Relaxed surfaces of Sc2AsS (R-3m)

Miller indices refer to the conventional cell with roughly a = 3.8 Å, c = 18.8 Å. A slab's termination, or an adsorbate's site, needn't be the most stable one. Unless it was free, the lattice is the bulk crystal's, which may come from another functional.

A (10-14) slab (6 As, 6 S and 12 Sc atoms), relaxed in r2SCAN:
24
Lattice="3.7841 0 0 0 7.5604 0 0 0 28.2809" pbc="T T F"
As 1.892 1.865 7.255
S 1.892 5.675 7.406
Sc 0 0.002 7.638
Sc 0 3.757 7.58
Sc 1.892 1.864 10.077
Sc 1.892 5.682 10.098
S 0 -0.001 10.158
As 0 3.77 10.155
Sc 0 0.004 12.786
S 1.892 1.891 12.792
Sc 0 3.772 12.807
As 1.892 5.665 12.804
As 0 0.001 15.477
Sc 1.892 1.894 15.474
S 0 3.775 15.488
Sc 1.892 5.662 15.495
As 1.892 1.897 18.126
S 1.892 5.667 18.123
Sc 0 3.803 18.204
Sc 0 7.545 18.182
Sc 1.892 5.664 20.643
Sc 1.892 1.909 20.701
S 0 7.552 20.875
As 0 3.801 21.026
